Relaxed surfaces of Nb3MgAl7Ga4O24 (Cm)

Miller indices refer to the conventional cell with roughly a = 12.1 Å, b = 8.9 Å, c = 9.6 Å, beta = 125.0°. A slab's termination, or an adsorbate's site, needn't be the most stable one. Unless it was free, the lattice is the bulk crystal's, which may come from another functional.

A (20-1) slab (14 Al, 8 Ga, 2 Mg, 6 Nb and 48 O atoms), relaxed in r2SCAN with the first 36 atoms held:
78
Lattice="8.9329 0 0 -4.4665 7.8702 0 0 0 27.2597" pbc="T T F"
O 0 5.582 11.265
O -2.83 5.675 11.276
O 2.83 5.675 11.276
Al -1.481 4.43 11.541
Al 1.481 4.43 11.541
Mg 4.466 4.458 11.527
O 0 3.086 11.64
O 2.874 3.087 11.577
O 6.059 3.087 11.577
O 3.021 0.147 11.893
O 5.912 0.147 11.893
O 0 0.252 12.029
Ga 2.957 1.726 12.842
Ga 5.976 1.726 12.842
Al 0 1.777 12.892
O -1.454 4.725 13.398
O 1.454 4.725 13.398
O 4.466 4.818 13.45
O 1.452 1.875 13.862
O 4.466 1.91 13.855
O 7.481 1.875 13.862
Al 0 4.833 14.364
Ga 2.964 4.936 14.418
Ga 5.969 4.936 14.418
O 0 6.368 15.217
O -3.016 6.537 15.343
O 3.016 6.537 15.343
O 0 3.486 15.528
O 2.989 3.5 15.644
O 5.943 3.5 15.644
Al 1.492 2.176 15.716
Al 4.466 2.168 15.708
Al 7.441 2.176 15.716
O 2.982 1.012 15.93
O 5.951 1.012 15.93
O 0 1.039 15.997
O 0 5.111 7.339
O 3.011 5.04 7.41
O 5.922 5.04 7.41
Al 4.466 5.189 8.246
Ga -1.498 5.298 8.224
Ga 1.498 5.298 8.224
O 4.466 6.715 9.244
O -1.44 6.907 9.336
O 1.44 6.907 9.336
O 4.466 3.818 9.496
O -1.46 3.87 9.627
O 1.46 3.87 9.627
O 1.482 1.445 9.769
O 7.451 1.445 9.769
O 4.466 1.456 9.832
Al 0 2.625 9.828
Al 2.975 2.623 9.812
Al 5.958 2.623 9.812
Nb 0 7.4 10.535
Nb -3.121 7.418 10.609
Nb 3.121 7.418 10.609
Nb -1.347 7.027 16.661
Nb 1.347 7.027 16.661
Nb 4.466 7.1 16.733
Al 2.996 3.986 17.413
Al 5.937 3.986 17.413
O 4.466 5.153 17.433
O -1.654 5.262 17.455
O 1.654 5.262 17.455
O 1.614 2.728 17.564
O 4.466 2.728 17.63
O 7.318 2.728 17.564
Mg 0 3.992 17.567
O -3.025 7.655 17.893
O 3.025 7.655 17.893
O 0 7.763 18.001
Ga 1.524 1.402 18.982
Al 4.466 1.413 18.985
Ga 7.409 1.402 18.982
O 3.028 1.589 19.844
O 5.905 1.589 19.844
O 0 1.774 19.774

A (010) slab (21 Al, 12 Ga, 3 Mg, 9 Nb and 72 O atoms), relaxed in r2SCAN:
117
Lattice="9.5736 0 0 -2.6818 9.8774 0 0 0 26.9849" pbc="T T F"
O 8.748 1.4 7.229
O 6.51 3.324 7.306
O 3.858 1.214 7.531
O 2.368 4.314 7.528
O 0.313 6.544 7.454
O -1.768 8.184 7.537
O 2.961 8.704 7.533
O 4.695 5.717 7.65
Ga 0.689 4.812 7.7
Ga 6.327 5.049 7.701
Al 5.183 2.231 7.878
Al 1.668 7.663 7.889
Nb 6.881 9.794 7.892
Mg 7.917 2.471 8.777
Al 3.132 0.498 8.913
O -0.269 3.902 8.888
Nb 3.489 4.983 8.943
O 7.332 5.899 8.944
Al 3.709 9.404 8.919
Al -0.987 7.337 8.956
O 1.389 0.694 9.077
O 6.194 1.32 9.063
O 0.597 8.538 9.054
O 5.448 9.151 9.109
O 4.546 3.327 9.155
O 2.369 6.597 9.151
O 3.835 1.103 10.446
Nb 9.551 0.028 10.49
O 2.246 4.261 10.462
Ga 0.422 4.515 10.507
Ga 6.499 5.333 10.544
O 4.683 5.604 10.507
O 0.05 6.382 10.475
O -1.74 8.135 10.495
O 3.018 8.808 10.462
O 8.628 1.679 10.611
Al 5.247 2.35 10.609
O 6.794 3.495 10.6
Al 1.639 7.545 10.608
O 2.447 6.568 11.914
O 0.606 8.426 11.91
Ga 3.087 0.407 11.955
O 6.222 1.457 12.018
Al 7.811 2.633 11.984
O 4.452 3.232 12.042
O -0.38 3.887 12.023
O 7.256 6.019 12.044
Al -0.946 7.275 11.994
Ga 3.827 9.461 11.967
O 1.265 0.646 12.059
Nb 3.428 4.948 12.144
O 5.65 9.202 12.063
Nb -0.004 0.018 13.492
O 3.861 1.042 13.492
O 8.545 1.702 13.492
Al 5.22 2.336 13.492
O 6.824 3.537 13.492
O 2.025 4.239 13.492
Al 0.306 4.566 13.492
Al 6.558 5.325 13.492
O 4.836 5.614 13.492
O -0.038 6.314 13.492
Mg 1.648 7.535 13.492
O -1.661 8.21 13.492
O 3.126 8.823 13.492
Nb 3.428 4.948 14.841
O 1.265 0.646 14.926
O 4.452 3.232 14.943
O 7.256 6.019 14.94
O 5.65 9.202 14.921
Ga 3.087 0.407 15.03
O 6.222 1.457 14.967
Al 7.811 2.633 15
O -0.38 3.887 14.962
Al -0.946 7.275 14.991
Ga 3.827 9.461 15.017
O 2.447 6.568 15.071
O 0.606 8.426 15.075
O 8.628 1.679 16.374
Al 5.247 2.35 16.376
O 6.794 3.495 16.385
Ga 6.499 5.333 16.441
Al 1.639 7.545 16.377
Nb 9.551 0.028 16.495
O 3.835 1.103 16.539
O 2.246 4.261 16.523
Ga 0.422 4.515 16.478
O 4.683 5.604 16.478
O 0.05 6.382 16.51
O -1.74 8.135 16.49
O 3.018 8.808 16.523
O 4.546 3.327 17.83
O 2.369 6.597 17.834
O 1.389 0.694 17.908
O 6.194 1.32 17.922
O 0.597 8.538 17.931
O 5.448 9.151 17.876
Nb 3.489 4.983 18.042
O 7.332 5.899 18.041
Al -0.987 7.337 18.029
Al 3.132 0.498 18.072
O -0.269 3.902 18.097
Al 3.709 9.404 18.066
Mg 7.917 2.471 18.208
Al 5.183 2.231 19.106
Al 1.668 7.663 19.096
Nb 6.881 9.794 19.093
Ga 0.689 4.812 19.285
Ga 6.327 5.049 19.284
O 4.695 5.717 19.335
O -1.768 8.184 19.448
O 3.858 1.214 19.454
O 2.368 4.314 19.457
O 0.313 6.544 19.531
O 2.961 8.704 19.452
O 6.51 3.324 19.679
O 8.748 1.4 19.756

A (40-3) slab (28 Al, 16 Ga, 4 Mg, 12 Nb and 96 O atoms), relaxed in r2SCAN with the first 66 atoms held:
156
Lattice="8.9329 0 0 -4.4665 17.2373 0 0 0 26.118" pbc="T T F"
O 0 10.304 11.122
O 2.874 10.328 11.063
O 6.059 10.328 11.063
Al 4.466 3.616 11.541
Al -1.481 11.598 11.497
Al 1.481 11.598 11.497
Mg 4.466 11.63 11.494
Ga 1.503 3.693 11.628
Ga 7.43 3.693 11.628
O 0 12.775 11.64
O -2.83 12.858 11.683
O 2.83 12.858 11.683
Nb -3.124 14.737 11.693
Nb 3.124 14.737 11.693
Nb 0 14.753 11.69
O -2.982 16.725 11.677
O 0 16.728 11.749
O 2.982 16.725 11.677
Al 0 8.641 11.839
Ga 2.957 8.61 11.774
Ga 5.976 8.61 11.774
Al 0 0.65 11.872
Al 2.975 0.654 11.883
Al 5.958 0.654 11.883
O 4.466 1.947 12.162
O 1.477 1.92 12.276
O 7.456 1.92 12.276
O -1.452 8.395 12.783
O 1.452 8.395 12.783
O 4.466 8.43 12.788
O 4.466 4.757 12.876
O 1.45 4.872 13.053
O 7.483 4.872 13.053
O -1.445 14.838 13.077
O 1.445 14.838 13.077
O 4.466 14.889 13.242
O -1.454 11.228 13.34
O 1.454 11.228 13.34
O 4.466 11.297 13.422
O 2.874 0.467 13.806
O 6.059 0.467 13.806
O 0 0.443 13.865
Al 1.481 1.738 14.24
Al 7.452 1.738 14.24
Mg 4.466 1.769 14.237
Al 0 10.993 14.284
O 0 2.914 14.383
O 2.83 2.997 14.426
O 6.102 2.997 14.426
Nb 0 4.893 14.433
Nb 3.124 4.876 14.436
Nb 5.809 4.876 14.436
O 2.982 6.865 14.42
O 5.951 6.865 14.42
Ga 2.964 11.069 14.371
Ga 5.969 11.069 14.371
O 0 6.867 14.492
Ga -1.51 15.987 14.517
Ga 1.51 15.987 14.517
Al -1.492 8.031 14.626
Al 1.492 8.031 14.626
Al 4.466 8.026 14.615
Al 4.466 16.017 14.582
O 0 9.324 14.905
O 2.989 9.297 15.019
O 5.943 9.297 15.019
O 0 7.422 7.643
O 2.98 7.554 7.597
O 5.953 7.554 7.597
O 0 13.763 7.836
O -3 13.644 7.869
O 3 13.644 7.869
O 1.657 3.069 8.376
O 7.276 3.069 8.376
O 4.466 3.022 8.525
Mg 0 4.177 8.741
O 4.466 5.438 8.713
Nb 4.466 7.436 8.717
Al 4.466 13.516 8.7
Al 2.989 4.183 8.848
Al 5.944 4.183 8.848
O 1.682 5.548 8.793
O 7.251 5.548 8.793
Nb -1.495 7.426 8.798
Nb 1.495 7.426 8.798
O -1.494 9.513 8.758
O 1.494 9.513 8.758
O 4.466 9.475 8.846
Ga -1.494 13.632 8.757
Ga 1.494 13.632 8.757
Ga 1.321 1.287 8.855
Ga 7.612 1.287 8.855
Al 2.973 10.579 9.243
Al 5.96 10.579 9.243
Al 4.466 1.5 9.331
Al 0 10.554 9.259
O 4.466 11.784 9.385
O -1.46 11.783 9.534
O 1.46 11.783 9.534
O 2.953 0.973 9.937
O 5.98 0.973 9.937
O 0 1.297 10.198
O 2.994 7.568 10.241
O 5.939 7.568 10.241
O 4.466 14.588 10.155
O 0 7.669 10.293
O -1.433 14.72 10.334
O 1.433 14.72 10.334
O 3.023 3.937 10.647
O 5.91 3.937 10.647
O 0 4.099 10.707
O 0 15.55 15.46
O -3.028 15.714 15.507
O 3.028 15.714 15.507
O 1.438 4.986 15.799
O 7.495 4.986 15.799
O 0 11.924 15.869
O -2.979 12.096 15.921
O 2.979 12.096 15.921
O 4.466 1.053 16.016
O 4.466 5.038 15.972
O 1.501 1.357 16.211
O 7.432 1.357 16.211
O -1.624 7.849 16.521
O 1.624 7.849 16.521
O 4.466 7.834 16.603
Al 0 0.852 16.866
Al 3.004 9.042 16.851
Al 5.929 9.042 16.851
Mg 0 8.972 17.011
Ga 3.14 1.089 17.292
Ga 5.793 1.089 17.292
Ga -1.52 6.09 17.346
Ga 1.52 6.09 17.346
O 4.466 10.15 17.315
O -1.502 14.111 17.324
O 1.502 14.111 17.324
Al -2.95 15.382 17.284
Al 0 15.374 17.254
Al 2.95 15.382 17.284
Al 4.466 6.105 17.411
O -1.671 10.171 17.42
O 1.671 10.171 17.42
Nb -1.49 12.106 17.368
Nb 1.49 12.106 17.368
Nb 4.466 12.191 17.427
O 4.466 14.197 17.381
O -1.497 16.459 17.704
O 1.497 16.459 17.704
O 4.466 16.574 17.687
O 0 6.229 18.242
O 3.013 6.006 18.268
O 5.92 6.006 18.268
O 0 12.112 18.529
O -2.989 12.204 18.562
O 2.989 12.204 18.562

A (10-1) slab (21 Al, 12 Ga, 3 Mg, 9 Nb and 72 O atoms), relaxed in r2SCAN with the first 39 atoms held:
117
Lattice="8.9329 0 0 0 10.235 0 0 0 27.5539" pbc="T T F"
O 1.592 2.276 12.01
O 7.341 2.276 12.01
O 4.466 2.237 12.06
Ga 1.51 0.431 12.235
Ga 7.423 0.431 12.235
Al 4.466 0.442 12.305
O 0 6.658 12.263
O 3.016 6.721 12.465
O 5.917 6.721 12.465
Mg 0 3.415 12.774
Al 2.985 3.384 12.769
Al 5.948 3.384 12.769
O 3.015 10.188 13.148
O 5.918 10.188 13.148
O 4.466 4.478 13.222
O 0 10.221 13.163
O 1.636 4.547 13.285
O 7.297 4.547 13.285
Nb 1.343 6.355 13.799
Nb 4.466 6.371 13.8
Nb 7.59 6.355 13.799
O 1.485 8.275 14.316
O 7.448 8.275 14.316
O 3.012 2.532 14.445
O 5.921 2.532 14.445
O 4.466 8.258 14.386
O 0 2.578 14.542
Al 0 9.342 14.815
Al 2.975 9.343 14.826
Al 5.958 9.343 14.826
O 3.021 6.081 15.159
O 5.912 6.081 15.159
Al 4.466 2.053 15.291
O 0 6.086 15.332
O 4.466 0.279 15.442
Ga 1.503 2.104 15.395
Ga 7.43 2.104 15.395
O 1.477 0.222 15.544
O 7.456 0.222 15.544
Ga 3.165 4.325 7.46
Ga 5.768 4.325 7.46
O 2.802 6.153 7.472
O 6.131 6.153 7.472
O 0 6.027 7.79
O 4.466 0.308 8.01
O 1.49 0.481 8.023
O 7.443 0.481 8.023
Mg 4.466 7.16 8.076
Al 1.481 7.12 8.235
Al 7.452 7.12 8.235
O 1.581 3.685 8.4
O 7.352 3.685 8.4
Al 0 4.392 8.362
O 0 8.36 8.402
O 2.79 8.425 8.497
O 6.142 8.425 8.497
O 4.466 4.061 8.827
Nb 0 0.023 9.046
Nb 2.98 10.2 9.131
Nb 5.952 10.2 9.131
O 0 1.899 9.82
O 3.021 1.875 9.775
O 5.912 1.875 9.775
O 1.49 6.53 9.956
O 7.443 6.53 9.956
O 4.466 6.627 9.99
Al 1.57 2.911 10.138
Al 7.363 2.911 10.138
Al 4.466 2.957 10.219
O 0 4.255 10.462
O 1.469 9.906 10.541
O 7.464 9.906 10.541
O 4.466 9.964 10.621
Al 0 6.037 10.672
Ga 3.009 5.946 10.766
Ga 5.924 5.946 10.766
O 2.948 4.091 10.979
O 5.985 4.091 10.979
O 2.845 8.647 16.615
O 6.088 8.647 16.615
Ga 2.969 6.828 16.825
Ga 5.964 6.828 16.825
O 0 8.601 16.768
Al 0 6.81 16.873
O 4.466 2.699 17.005
O 1.47 2.857 17.109
O 7.463 2.857 17.109
Al 1.493 9.756 17.414
Mg 4.466 9.788 17.366
Al 7.44 9.756 17.414
O 4.466 6.201 17.647
O 1.443 6.327 17.717
O 7.49 6.327 17.717
O 0 0.593 17.865
O 2.836 0.654 17.866
O 6.097 0.654 17.866
Nb 2.978 2.443 18.486
Nb 5.954 2.443 18.486
Nb 0 2.473 18.553
O 4.466 8.685 18.922
O 0 4.404 19.146
O 2.971 4.371 19.052
O 5.962 4.371 19.052
O 1.515 8.932 19.209
O 7.418 8.932 19.209
Al 4.466 5.565 19.337
Al 1.515 5.556 19.353
Al 7.418 5.556 19.353
O 4.466 2.11 19.613
Al 0 8.255 19.631
O 1.486 2.148 19.657
O 7.447 2.148 19.657
O 2.964 6.497 20.072
O 5.969 6.497 20.072
O 0 6.599 20.065
Ga 3.147 8.383 20.171
Ga 5.786 8.383 20.171
